Relaxed point defects in B2AsP (I-42d)

Each is one defect in a periodic cell, named by the atoms that it adds and removes. Nearby atoms may have rearranged, and its site needn't be the most stable one. Unless it was free, the lattice is the bulk crystal's, which may come from another functional.

One P vacancy (As20B40P19, charge -1), loosely relaxed in r2SCAN:
79
Lattice="4.6595 0 9.3049 -9.319 4.6595 0 -4.6595 -9.319 0" pbc="T T T"
P -6.987 -2.335 0.021
As -9.311 0.004 0.001
As -4.65 -0.01 0.043
P -7.014 2.353 0.039
B -12.695 -3.45 1.064
B -1.271 -1.203 1.096
B -10.597 -5.808 1.184
B -5.91 -5.832 1.151
B -8.069 -3.51 1.176
B -3.402 -3.52 1.175
B -10.57 -1.161 1.156
B -5.913 -1.164 1.201
B -8.079 1.185 1.183
B -3.384 1.17 1.178
As -4.618 -7.009 2.267
P -6.971 -4.68 2.33
P -2.325 -4.669 2.342
P -11.702 -4.607 2.287
As -9.335 -2.339 2.333
As -4.632 -2.331 2.346
As -0.034 -2.29 2.302
P -7.004 0.017 2.343
P -2.268 -0.03 2.286
As -4.657 2.335 2.33
B 0.782 -0.698 3.333
B -0.781 0.749 3.333
B -8.096 -5.799 3.498
B -3.488 -5.772 3.488
B -10.508 -3.607 3.489
B -5.808 -3.594 3.497
B -1.17 -3.542 3.492
B -8.171 -1.073 3.496
B -3.463 -1.04 3.486
B -5.874 1.139 3.499
P -9.308 -4.697 4.647
P -0.037 -4.663 4.646
As -6.985 -2.334 4.648
P -4.659 0.038 4.643
As -2.163 2.187 4.617
As -7.139 2.468 4.618
As -2.461 -7.136 4.685
P -4.613 -4.655 4.65
As -2.19 -2.172 4.682
B -5.696 -5.86 5.814
B -1.137 -5.869 5.801
B -8.246 -3.509 5.804
B 1.039 -3.461 5.812
B -3.514 -3.435 5.803
B -5.726 -1.153 5.799
B -3.537 1.164 5.812
B -5.771 3.488 5.811
B -0.712 -0.772 5.987
B 0.66 0.699 5.993
As -6.991 0.022 6.937
P -4.699 -7.064 7.018
P -0.016 -6.997 6.954
As -6.975 -4.681 6.953
As -2.33 -4.66 6.975
P -4.63 -2.316 6.96
P 0.023 -2.284 7.022
As 2.291 -0.05 7.013
As -2.3 0.035 7.036
P -4.652 2.327 6.95
B -1.19 -8.06 8.119
B -3.5 -5.939 8.13
B -5.803 -3.402 8.104
B -1.17 -3.393 8.146
B -8.156 -1.238 8.099
B -5.816 1.237 8.12
B -3.497 3.407 8.127
B -3.479 -1.255 8.155
B 1.19 -1.302 8.217
B -1.204 1.283 8.236
P -6.966 -2.304 9.238
P -2.329 -6.987 9.296
As -9.328 -4.656 9.263
As -4.668 -4.667 9.298
As 0.004 -4.661 9.294
P 2.341 -2.379 9.303

One P vacancy (As20B40P19, charge -2, atomic moments summing to 0.5 μB), loosely relaxed in r2SCAN:
79
Lattice="4.6595 0 9.3049 -9.319 4.6595 0 -4.6595 -9.319 0" pbc="T T T"
As -4.653 -4.674 0.012
P -6.981 -2.34 0.02
As -9.316 0.011 0.013
As -4.644 -0.008 0.048
P -7.017 2.361 0.044
B -12.687 -3.436 1.052
B -1.272 -1.206 1.09
B -5.909 -5.854 1.172
B -10.593 -5.806 1.188
B -8.059 -3.517 1.162
B -3.397 -3.509 1.179
B -10.569 -1.151 1.165
B -5.907 -1.165 1.201
B -8.072 1.186 1.191
B -3.365 1.168 1.199
As -4.593 -7.019 2.297
P -6.975 -4.682 2.335
P -2.319 -4.651 2.346
P -11.687 -4.583 2.282
As -9.32 -2.337 2.322
As -0.021 -2.284 2.296
P -6.988 0.018 2.342
P -2.228 -0.034 2.314
As -4.652 2.339 2.338
As -4.625 -2.325 2.354
B 0.741 -0.619 3.269
B -0.608 0.62 3.29
B -8.132 -5.76 3.513
B -3.46 -5.746 3.491
B -10.498 -3.561 3.48
B -5.804 -3.594 3.499
B -1.151 -3.531 3.49
B -8.155 -1.066 3.489
B -3.447 -1.039 3.5
B -5.853 1.125 3.506
P -9.328 -4.664 4.643
P 0.005 -4.628 4.644
As -6.98 -2.332 4.647
As -2.232 2.241 4.627
As -7.097 2.457 4.617
As -2.377 -7.042 4.69
P -4.614 -4.659 4.653
As -2.19 -2.187 4.696
P -4.647 0.036 4.65
B -5.718 -5.853 5.812
B -1.074 -5.811 5.778
B -8.248 -3.499 5.805
B -3.516 -3.444 5.81
B 1.069 -3.447 5.814
B -5.72 -1.154 5.801
B -3.565 1.181 5.834
B -5.767 3.503 5.81
B -0.794 -0.842 6.034
B 0.43 0.504 5.994
P -0.014 -6.98 6.946
As -6.987 0.023 6.941
As 2.224 -0.048 6.945
P -4.731 -7.117 6.964
As -6.976 -4.674 6.955
As -2.319 -4.674 6.968
P -4.632 -2.323 6.964
P 0.012 -2.319 7.042
P -4.667 2.34 6.961
As -2.345 0.027 7.062
B -1.218 -8.061 8.08
B -3.506 -5.982 8.094
B -5.805 -3.401 8.107
B -8.151 -1.238 8.107
B -5.823 1.245 8.129
B -3.501 3.413 8.128
B -1.171 -3.42 8.161
B -3.499 -1.26 8.172
B 1.182 -1.305 8.21
B -1.217 1.28 8.238
As -9.339 -4.647 9.245
P -6.956 -2.295 9.24
P -2.33 -6.998 9.291
As -4.663 -4.683 9.278
P 2.333 -2.373 9.3

One As vacancy (As19B40P20, charge -3), relaxed in r2SCAN:
79
Lattice="4.6595 0 9.3049 -9.319 4.6595 0 -4.6595 -9.319 0" pbc="T T T"
As -4.673 -4.678 0.004
P -2.315 -2.328 0.004
B -3.409 -3.51 1.134
B -10.566 -1.152 1.143
B -10.572 -5.816 1.164
B -5.938 -5.837 1.163
B -8.066 -3.494 1.163
B -12.648 -3.425 1.157
B -5.917 -1.16 1.168
B -1.321 -1.225 1.167
B -8.048 1.185 1.162
B -3.402 1.161 1.155
As -4.648 -7.029 2.263
P -6.99 -4.668 2.325
P -2.324 -4.662 2.31
P -11.669 -4.637 2.276
As -9.324 -2.328 2.324
As -4.652 -2.334 2.318
As -0.017 -2.288 2.266
P -6.988 0.009 2.327
P -2.3 -0.02 2.268
As -4.654 2.33 2.318
B -3.502 -5.754 3.466
B -8.154 -5.738 3.499
B -10.481 -3.604 3.495
B -5.831 -3.587 3.494
B -1.142 -3.571 3.463
B -8.157 -1.072 3.495
B -3.493 -1.053 3.472
B 1.157 -1.061 3.459
B -5.825 1.086 3.496
B -1.161 1.066 3.462
P -0.006 -4.651 4.642
As -2.323 -2.324 4.631
P 0.006 0.004 4.634
As -2.324 -6.997 4.655
P -9.309 -4.662 4.67
P -4.661 -4.67 4.652
As -6.999 -2.339 4.672
P -4.66 -0.001 4.651
As -2.32 2.321 4.653
As -6.988 2.354 4.652
B -3.572 -8.171 5.831
B -5.742 -5.814 5.835
B -1.053 -5.828 5.82
B -3.578 -3.49 5.81
B 1.075 -3.488 5.81
B -5.747 -1.159 5.82
B -1.074 -1.161 5.809
B -3.602 1.169 5.823
B -5.727 3.503 5.846
B -8.255 -3.501 5.859
P -4.652 -6.992 6.989
P -0.028 -7.009 7.025
As -7.028 -4.672 7.043
As -2.324 -4.665 6.978
P -4.66 -2.329 6.975
P 0.008 -2.324 6.979
As -6.996 0.003 6.988
As -2.324 0.009 6.979
As 2.383 0.02 7.049
P -4.639 2.351 7.025
B -1.212 -7.984 8.147
B -5.84 -3.384 8.144
B -1.163 -3.4 8.143
B -8.163 -1.254 8.143
B -3.495 -1.252 8.144
B 1.185 -1.269 8.145
B -5.823 1.261 8.143
B -3.434 3.316 8.143
B -3.502 -5.903 8.163
B -1.149 1.25 8.165
P -2.33 -6.997 9.29
As -4.67 -4.64 9.3
P -7 -2.318 9.302
P -2.328 -2.328 9.303
As -4.635 0.021 9.303
As 0.021 -0.015 9.304
P -2.319 2.336 9.3

One As vacancy (As19B40P20, charge -1, atomic moments summing to 0.9 μB), loosely relaxed in r2SCAN:
79
Lattice="4.6595 0 9.3049 -9.319 4.6595 0 -4.6595 -9.319 0" pbc="T T T"
P -2.327 -2.33 0.004
As -9.308 0.008 0.001
As -4.655 0 0
P -6.999 2.354 0.01
B -10.567 -5.822 1.172
B -5.918 -5.839 1.159
B -8.065 -3.497 1.163
B -3.416 -3.505 1.158
B -12.629 -3.449 1.201
B -1.322 -1.251 1.215
B -10.563 -1.157 1.158
B -5.912 -1.162 1.165
B -8.059 1.176 1.166
B -3.398 1.162 1.158
As -4.656 -7.028 2.285
P -11.644 -4.653 2.314
P -6.985 -4.668 2.322
P -2.326 -4.662 2.321
As -9.315 -2.329 2.326
As -4.658 -2.331 2.326
P -6.984 0.005 2.325
P -2.311 -0.006 2.3
As -9.316 2.349 2.304
As -4.649 2.328 2.322
B -3.503 -5.752 3.474
B -8.151 -5.738 3.494
B -10.473 -3.59 3.501
B -5.83 -3.586 3.49
B -1.154 -3.578 3.483
B -8.152 -1.071 3.49
B -3.487 -1.067 3.485
B 1.168 -1.069 3.481
B -5.82 1.081 3.492
B -1.163 1.067 3.478
As -2.328 -6.992 4.649
As -2.323 -2.328 4.647
P -9.315 0.006 4.644
P 0.004 0.002 4.642
P -9.308 -4.661 4.66
P -4.666 -4.665 4.651
As -6.99 -2.331 4.656
P -4.658 0.009 4.656
As -6.986 2.335 4.651
As -2.322 2.327 4.654
B -3.587 -8.158 5.815
B -5.744 -5.818 5.825
B -1.068 -5.817 5.806
B -8.245 -3.491 5.828
B -3.582 -3.492 5.812
B 1.078 -3.49 5.816
B -5.739 -1.163 5.817
B -1.073 -1.162 5.814
B -3.586 1.176 5.826
B -5.735 3.5 5.823
P -4.66 -6.987 6.979
P -0.006 -6.993 6.983
As -2.326 -4.661 6.974
As -7.014 -4.65 7.014
P -4.656 -2.329 6.977
P 0.006 -2.325 6.98
As -6.989 -0.001 6.982
As -2.326 0.007 6.98
As 2.347 0.005 6.992
P -4.665 2.357 7.011
B -1.241 -7.981 8.054
B -3.496 -5.911 8.147
B -5.824 -3.396 8.141
B -1.164 -3.405 8.141
B -8.156 -1.259 8.144
B -3.491 -1.25 8.142
B 1.172 -1.253 8.145
B -5.83 1.257 8.146
B -3.461 3.382 8.134
B -1.169 1.262 8.151
P -2.317 -7.002 9.294
As -4.662 -4.657 9.303
As -0.004 -4.671 9.304
P -6.985 -2.333 9.302
P -2.326 -2.33 9.303

One As vacancy (As19B40P20, charge -2, atomic moments summing to 0.5 μB), loosely relaxed in r2SCAN:
79
Lattice="4.6595 0 9.3049 -9.319 4.6595 0 -4.6595 -9.319 0" pbc="T T T"
P -11.652 -2.329 0
B -3.408 -3.503 1.142
B -10.584 -5.819 1.161
B -5.921 -5.838 1.162
B -8.066 -3.498 1.16
B -12.634 -3.415 1.23
B -10.562 -1.153 1.154
B -5.912 -1.161 1.157
B -1.331 -1.232 1.22
B -8.06 1.181 1.156
B -3.401 1.167 1.156
As -4.657 -7.013 2.301
P -6.987 -4.668 2.321
P -2.321 -4.654 2.317
P -11.652 -4.648 2.314
As -9.315 -2.329 2.325
As -4.655 -2.335 2.315
As -0.001 -2.297 2.291
P -6.987 0.008 2.316
P -2.318 -0.001 2.303
As -4.66 2.331 2.315
B -8.158 -5.737 3.492
B -3.492 -5.741 3.481
B -10.475 -3.589 3.502
B -5.826 -3.586 3.487
B -1.144 -3.572 3.476
B -8.151 -1.069 3.488
B -3.5 -1.068 3.481
B 1.161 -1.066 3.481
B -5.827 1.08 3.488
B -1.169 1.072 3.483
P -4.657 -4.667 4.646
As -2.326 -2.328 4.642
P -9.317 0.007 4.643
P -4.663 -0.001 4.646
P 0.002 0.005 4.646
As -2.323 -6.992 4.666
P -9.311 -4.661 4.664
As -6.995 -2.337 4.657
As -6.984 2.343 4.652
As -2.328 2.329 4.658
B -3.579 -8.17 5.827
B -5.738 -5.811 5.827
B -1.05 -5.826 5.819
B -8.248 -3.494 5.836
B -3.582 -3.496 5.814
B 1.079 -3.49 5.813
B -5.744 -1.165 5.815
B -1.077 -1.162 5.814
B -3.606 1.169 5.814
B -5.734 3.498 5.831
P -4.655 -6.991 6.983
P -0.02 -7.018 7.01
As -7.026 -4.67 7.015
As -2.324 -4.67 6.977
P -4.665 -2.335 6.976
P 0.01 -2.324 6.978
As -6.989 -0.001 6.986
As -2.332 0.011 6.975
As 2.376 0.019 7.02
P -4.641 2.361 7.007
B -1.194 -8.02 8.115
B -5.84 -3.401 8.144
B -1.164 -3.404 8.137
B -8.16 -1.265 8.141
B -3.497 -1.254 8.136
B 1.182 -1.255 8.139
B -5.821 1.268 8.135
B -3.464 3.362 8.113
B -3.49 -5.919 8.16
B -1.167 1.261 8.157
P -2.3 -7.016 9.288
As -4.667 -4.657 9.299
As -0.006 -4.673 9.3
P -2.328 -2.33 9.298
P 2.347 -2.319 9.302
As -4.649 0.014 9.296
As 0.014 -0.002 9.295
P -2.352 2.357 9.289

One B vacancy (As20B39P20, charge -3), relaxed in r2SCAN:
79
Lattice="4.6595 0 9.3049 -9.319 4.6595 0 -4.6595 -9.319 0" pbc="T T T"
P -6.975 -6.995 0
As -4.663 -4.688 0.003
P -11.663 -2.363 0.011
P -2.334 -2.338 0.002
As -9.318 0.006 0.012
As -13.914 -4.61 0.069
B -10.589 -1.171 1.141
B -1.257 -1.17 1.129
B -10.577 -5.807 1.188
B -5.929 -5.828 1.194
B -8.078 -3.485 1.171
B -3.418 -3.51 1.154
B -5.915 -1.162 1.163
B -8.053 1.18 1.155
B -3.395 1.156 1.164
As -4.605 -7.04 2.249
P -6.994 -4.657 2.318
P -2.336 -4.673 2.319
P -11.664 -4.624 2.308
As -9.339 -2.327 2.327
As -4.658 -2.336 2.32
P -6.985 0.007 2.322
P -2.31 -0.007 2.311
As -9.309 2.347 2.311
As -4.651 2.33 2.313
B -8.154 -5.734 3.493
B -3.525 -5.739 3.481
B -10.482 -3.614 3.498
B -5.829 -3.586 3.49
B -1.155 -3.586 3.468
B -8.155 -1.077 3.484
B -3.49 -1.073 3.477
B 1.197 -1.065 3.481
B -5.821 1.081 3.488
B -1.161 1.096 3.473
As -2.332 -6.991 4.637
P -4.65 -4.662 4.646
As -2.319 -2.334 4.638
P -9.315 0.001 4.646
P -4.654 0 4.645
P 0.004 0.008 4.628
As -6.996 2.334 4.649
As -2.322 2.319 4.642
P -9.307 -4.655 4.661
As -6.988 -2.332 4.655
B -3.589 -8.157 5.806
B -5.741 -5.821 5.814
B -1.072 -5.837 5.814
B -8.234 -3.504 5.832
B -3.578 -3.483 5.811
B 1.086 -3.495 5.812
B -5.733 -1.161 5.815
B -1.07 -1.16 5.806
B -3.598 1.168 5.817
B -5.735 3.492 5.818
P -4.655 -6.989 6.971
As -6.98 -4.659 6.996
As -2.324 -4.663 6.974
P -9.312 -2.339 6.991
P -4.645 -2.33 6.97
P 0.004 -2.333 6.972
As -6.997 -0.002 6.979
As -2.328 0.004 6.973
As 2.335 0.008 6.978
P -4.656 2.33 6.982
B -5.818 -3.375 8.139
B -1.161 -3.41 8.146
B -8.122 -1.267 8.145
B 1.167 -1.259 8.138
B -3.495 -1.246 8.145
B -5.829 1.254 8.142
B -1.165 1.263 8.144
B -3.519 3.41 8.147
B -1.158 -8.093 8.152
B -3.493 -5.915 8.15
As -4.665 -4.651 9.304
P -2.329 -2.33 9.304
As 0.005 -0.001 9.301
P -2.322 2.352 9.302

One B vacancy (As20B39P20, charge -2, atomic moments summing to 0.6 μB), relaxed in r2SCAN:
79
Lattice="4.6595 0 9.3049 -9.319 4.6595 0 -4.6595 -9.319 0" pbc="T T T"
As -9.311 0.005 0.005
P -6.981 2.364 0.009
As -4.667 -9.227 0.081
B -10.573 -1.172 1.136
B -1.267 -1.168 1.143
B -10.581 -5.788 1.188
B -5.919 -5.845 1.165
B -8.067 -3.494 1.165
B -3.415 -3.509 1.156
B -5.913 -1.162 1.163
B -8.051 1.182 1.156
B -3.405 1.162 1.162
As -4.653 -7.087 2.253
P -6.985 -4.67 2.319
P -2.326 -4.678 2.31
P -11.66 -4.613 2.348
As -9.326 -2.333 2.327
As -4.661 -2.339 2.323
P -6.985 0.006 2.322
P -2.337 -0.015 2.319
As -9.307 2.344 2.314
As -4.659 2.338 2.315
B -3.496 -5.782 3.449
B -8.15 -5.739 3.491
B -10.462 -3.614 3.511
B -5.826 -3.595 3.486
B -1.155 -3.586 3.47
B -8.151 -1.077 3.483
B -3.501 -1.078 3.489
B 1.199 -1.075 3.495
B -5.818 1.082 3.489
B -1.171 1.063 3.48
As -2.319 -7 4.643
P -4.653 -4.687 4.624
As -2.319 -2.336 4.64
P -9.312 -0.001 4.645
P 0.005 -0.008 4.64
As -2.323 2.325 4.645
P -9.295 -4.657 4.667
As -6.984 -2.333 4.653
P -4.656 0.005 4.654
As -6.989 2.327 4.655
B -3.59 -8.157 5.806
B -5.74 -5.825 5.81
B -1.072 -5.829 5.814
B -8.229 -3.499 5.832
B -3.572 -3.503 5.793
B 1.088 -3.495 5.813
B -5.733 -1.162 5.813
B -1.074 -1.164 5.813
B -3.584 1.179 5.825
B -5.73 3.495 5.82
P -4.658 -6.987 6.97
As -2.325 -4.662 6.974
As -6.974 -4.646 6.998
P -9.311 -2.329 6.984
P -4.642 -2.335 6.958
P 0.004 -2.337 6.973
As -6.992 0.002 6.973
As -2.325 0.006 6.978
As 2.329 0.002 6.97
P -4.652 2.357 7.003
B -1.178 -8.074 8.134
B -3.504 -5.907 8.142
B -5.808 -3.37 8.132
B -1.163 -3.408 8.146
B -8.121 -1.255 8.135
B 1.165 -1.256 8.138
B -3.491 -1.249 8.137
B -5.823 1.258 8.141
B -1.168 1.27 8.146
B -3.501 3.451 8.178
P -2.338 -6.989 9.29
As 0 -4.683 9.299
As -4.667 -4.643 9.301
P -6.998 -2.349 9.301
P -2.329 -2.33 9.302
P 2.324 -2.339 9.303
As 0 0.001 9.3

One interstitial P atom (As20B40P21, charge +1), loosely relaxed in r2SCAN:
81
Lattice="4.6595 0 9.3049 -9.319 4.6595 0 -4.6595 -9.319 0" pbc="T T T"
As -13.936 -4.666 0.016
As -9.288 -4.616 0.015
P -7.005 -2.338 0.018
As -9.358 -0.024 0.01
B -10.518 -5.82 1.114
B -12.68 -3.495 1.141
B -1.269 -1.184 1.112
B -8.053 1.108 1.109
B -3.485 1.176 1.067
B -5.92 -5.814 1.161
B -8.067 -3.481 1.205
B -3.407 -3.511 1.175
B -10.588 -1.173 1.189
B -5.919 -1.17 1.158
P -11.553 -4.65 2.233
P -2.451 -0.007 2.156
As -9.33 2.23 2.22
As -4.625 -6.97 2.268
P -6.987 -4.666 2.341
P -2.341 -4.681 2.345
As -4.667 -2.342 2.316
P -6.988 -0.009 2.319
As -4.657 2.327 2.309
As -9.317 -2.319 2.351
B -1.32 1.092 3.196
B -8.001 3.47 3.253
B -3.51 -1.061 3.45
B -8.147 -5.757 3.498
B -3.502 -5.762 3.523
B -10.473 -3.607 3.501
B -5.822 -3.592 3.493
B -1.155 -3.594 3.491
B -8.151 -1.07 3.498
B -5.83 1.08 3.478
P -0.119 -0.221 3.835
As -6.984 -2.336 4.648
As -2.315 -2.303 4.624
P -4.665 -0.002 4.629
As -6.987 2.343 4.644
As -2.289 2.283 4.637
As -2.31 -7.01 4.68
P -9.3 -4.671 4.653
P -4.647 -4.655 4.652
P -9.304 0.005 4.653
P -0.249 0.476 5.647
B -5.697 -5.822 5.822
B -1.053 -5.821 5.815
B -8.233 -3.499 5.816
B -3.569 -3.481 5.809
B 1.069 -3.479 5.806
B -5.736 -1.17 5.8
B -3.592 1.141 5.806
B -5.725 3.5 5.817
B -1.177 -1.212 6.017
B -3.345 -8.019 6.128
As -6.983 -4.674 6.968
As -2.303 -4.642 6.967
P 0.016 -2.355 7.018
P -9.296 -2.331 6.982
P -4.671 -2.343 6.966
As -6.983 0.002 6.955
P -4.653 2.317 6.967
P -4.611 -6.866 7.1
As -2.472 -0.039 7.076
As 2.447 -0.023 7.094
B -5.82 -3.416 8.129
B -8.142 -1.245 8.131
B -5.828 1.239 8.126
B -1.191 1.257 8.132
B -3.489 3.397 8.131
B -1.096 -8.056 8.201
B -3.45 -5.82 8.203
B -1.168 -3.411 8.165
B -3.575 -1.298 8.198
B 1.173 -1.261 8.158
P -2.316 -6.976 9.302
As 0.009 -4.666 9.303
P 2.327 -2.361 9.288
P -6.972 -2.323 9.281
As -0.044 -0.007 9.26
P -2.324 2.325 9.291

One interstitial P atom (As20B40P21, charge +3), loosely relaxed in r2SCAN:
81
Lattice="4.6595 0 9.3049 -9.319 4.6595 0 -4.6595 -9.319 0" pbc="T T T"
As -13.943 -4.661 0.027
As -4.648 -4.672 0.006
P -2.342 -2.362 0.002
P -7.012 -2.341 0.026
As -9.357 -0.008 0.01
B -10.472 -5.826 1.075
B -5.95 -5.787 1.135
B -12.66 -3.497 1.135
B -1.26 -1.179 1.128
B -8.058 1.13 1.134
B -3.462 1.167 1.096
B -8.073 -3.483 1.195
B -3.407 -3.506 1.19
B -10.579 -1.165 1.183
B -5.913 -1.168 1.172
As -4.627 -6.9 2.241
P -11.495 -4.674 2.181
P -2.443 -0.025 2.19
As -9.35 2.257 2.244
P -6.996 -4.651 2.339
P -2.333 -4.665 2.348
As -9.328 -2.325 2.344
As -4.674 -2.342 2.326
P -6.999 0.001 2.329
As -4.659 2.329 2.31
B -1.367 1.157 3.249
B -7.996 3.491 3.18
B -8.148 -5.745 3.491
B -3.502 -5.734 3.52
B -10.466 -3.615 3.487
B -5.824 -3.582 3.506
B -1.153 -3.577 3.509
B -8.149 -1.071 3.496
B -3.509 -1.054 3.471
B -5.831 1.094 3.482
P 0.155 0.22 3.63
As -2.349 -2.312 4.641
P -9.325 -0.014 4.649
P -4.681 0.008 4.641
As -7.029 2.371 4.648
As -2.37 -7.046 4.663
P -9.312 -4.667 4.654
P -4.663 -4.657 4.662
As -6.997 -2.332 4.652
As -2.335 2.316 4.659
P 0.062 -0.104 5.56
B -5.71 -5.842 5.817
B -1.067 -5.84 5.812
B -8.228 -3.5 5.822
B -3.579 -3.487 5.817
B 1.049 -3.486 5.816
B -5.739 -1.16 5.806
B -3.595 1.151 5.815
B -5.734 3.513 5.822
B -1.251 -1.273 6.039
B -3.451 -8.079 6.13
As -6.986 -4.673 6.974
As -2.319 -4.667 6.954
P -9.305 -2.333 6.979
P -4.672 -2.329 6.967
As -6.991 0.009 6.957
P -4.67 2.332 6.979
P -4.674 -6.922 7.084
P -0.012 -2.403 7.072
As -2.45 0.023 7.084
As 2.454 -0.012 7.131
B -5.808 -3.413 8.125
B -8.138 -1.24 8.128
B -5.827 1.247 8.134
B -3.483 3.406 8.139
B -1.088 -8.043 8.217
B -3.46 -5.861 8.154
B -1.189 -3.445 8.197
B -3.544 -1.278 8.189
B 1.173 -1.264 8.178
B -1.195 1.255 8.158
P -2.335 -6.976 9.297
As -4.612 -4.63 9.277
P -6.972 -2.321 9.272
As -0.047 -0.009 9.286
P -2.336 2.329 9.304

One interstitial P atom (As20B40P21, charge -1), loosely relaxed in r2SCAN:
81
Lattice="4.6595 0 9.3049 -9.319 4.6595 0 -4.6595 -9.319 0" pbc="T T T"
P -7.003 -6.98 0.016
As -4.66 -4.691 0.008
As -9.272 -4.608 0.009
P -6.891 -2.373 0.009
As -0.058 -0.015 0.024
As -4.7 0.063 0.021
P -6.889 2.448 0.042
P -10.348 0.362 0.381
B -5.937 -5.816 1.182
B -10.494 -5.729 1.181
B -12.789 -3.53 1.175
B -8.042 -3.452 1.164
B -3.483 -3.487 1.194
B -10.816 -1.247 1.217
B -5.892 -1.152 1.194
B -1.312 -1.178 1.16
B -3.416 1.181 1.186
B -7.775 1.274 1.297
P -11.64 -4.642 2.322
P -7.002 -4.638 2.349
As -9.329 -2.263 2.28
P -2.345 -0.005 2.342
As -9.328 2.271 2.276
As -4.697 -6.991 2.35
P -2.461 -4.683 2.407
As -4.685 -2.324 2.37
P -6.899 0.016 2.407
As -4.645 2.356 2.357
B -8.158 -5.718 3.521
B -5.856 -3.569 3.529
B -1.216 -3.615 3.48
B -10.487 -3.546 3.482
B -3.502 -1.076 3.517
B 1.179 -1.079 3.459
B -8.161 -1.04 3.49
B -1.184 1.067 3.506
B -3.596 -5.729 3.567
B -5.768 1.081 3.561
P -0.037 -4.65 4.633
As -2.33 -2.338 4.649
P 0.039 -0.007 4.612
As -2.348 -6.972 4.655
P -9.34 -4.65 4.669
P -4.714 -4.648 4.708
As -7.015 -2.316 4.679
P -4.633 0.003 4.702
As -6.988 2.331 4.658
As -2.345 2.33 4.688
B -1.011 -1.186 5.738
B -3.589 -8.145 5.813
B -1.098 -5.818 5.814
B -8.272 -3.487 5.84
B -3.606 -3.481 5.84
B 1.031 -3.492 5.775
B -5.774 -5.815 5.862
B -5.742 -1.147 5.85
B -3.578 1.145 5.869
B -5.743 3.48 5.855
As -7.09 -0.014 6.927
As -2.207 -0.024 6.887
P -4.647 -6.967 6.984
P -0.043 -6.996 6.986
As -7.023 -4.659 7.015
As -2.328 -4.647 6.987
P -4.651 -2.31 7.017
P -0.002 -2.325 6.962
As 2.304 0.005 6.988
P -4.69 2.264 7.076
B -1.116 -3.441 8.148
B -3.272 -1.397 8.057
B -8.193 -1.289 8.139
B 1.057 -1.167 8.144
B -6.16 1.322 8.095
B -1.202 -8.066 8.157
B -3.488 -5.892 8.153
B -5.832 -3.397 8.171
B -1.153 1.309 8.15
B -3.522 3.405 8.207
As -3.752 0.266 8.991
P -7.071 -2.396 9.303
P 2.152 -2.234 9.299

One interstitial P atom (As20B40P21, charge +2, atomic moments summing to 0.6 μB), loosely relaxed in r2SCAN:
81
Lattice="4.6595 0 9.3049 -9.319 4.6595 0 -4.6595 -9.319 0" pbc="T T T"
As -13.941 -4.661 0.023
As -4.644 -4.675 0.009
P -7.009 -2.339 0.029
As -9.356 -0.016 0.012
B -10.482 -5.829 1.076
B -5.954 -5.792 1.14
B -12.663 -3.495 1.131
B -1.267 -1.179 1.127
B -8.062 1.13 1.13
B -3.474 1.169 1.089
B -8.077 -3.483 1.198
B -3.408 -3.506 1.188
B -10.586 -1.167 1.186
B -5.918 -1.168 1.172
As -4.614 -6.906 2.247
P -11.5 -4.672 2.184
P -2.446 -0.021 2.182
As -9.342 2.261 2.24
P -6.993 -4.653 2.342
P -2.33 -4.666 2.35
As -9.323 -2.32 2.347
As -4.666 -2.339 2.327
P -6.996 -0.002 2.325
As -4.657 2.33 2.309
B -1.387 1.146 3.244
B -8.006 3.495 3.179
B -8.153 -5.746 3.494
B -3.5 -5.734 3.526
B -10.471 -3.613 3.486
B -5.824 -3.584 3.503
B -1.151 -3.576 3.506
B -8.153 -1.069 3.497
B -3.51 -1.055 3.474
B -5.836 1.092 3.48
P 0.139 0.225 3.647
As -2.336 -2.312 4.641
P -4.677 0.008 4.638
As -7.019 2.367 4.64
As -2.352 -7.04 4.67
P -9.31 -4.665 4.656
P -4.66 -4.657 4.663
As -6.991 -2.331 4.652
P -9.317 -0.006 4.652
As -2.33 2.31 4.655
P 0.093 -0.13 5.569
B -5.714 -5.843 5.817
B -1.066 -5.837 5.813
B -8.232 -3.499 5.819
B -3.579 -3.486 5.814
B 1.048 -3.481 5.815
B -5.74 -1.163 5.805
B -3.603 1.15 5.815
B -5.739 3.513 5.822
B -3.451 -8.065 6.134
B -1.262 -1.269 6.052
As -6.984 -4.673 6.972
As -2.317 -4.665 6.959
P -9.299 -2.332 6.98
P -4.666 -2.33 6.967
As -6.987 0.011 6.956
P -4.668 2.33 6.975
P -4.664 -6.92 7.081
P -0.008 -2.403 7.071
As -2.45 0.011 7.077
As 2.452 -0.006 7.125
B -5.81 -3.412 8.123
B -8.14 -1.241 8.127
B -5.831 1.245 8.134
B -1.201 1.256 8.149
B -3.489 3.405 8.138
B -1.089 -8.04 8.217
B -3.469 -5.856 8.161
B -1.193 -3.447 8.198
B -3.554 -1.279 8.195
B 1.166 -1.264 8.179
P -2.332 -6.976 9.296
As -4.612 -4.626 9.286
P 2.324 -2.361 9.303
P -6.966 -2.319 9.271
As -0.048 -0.006 9.281
P -2.33 2.329 9.297
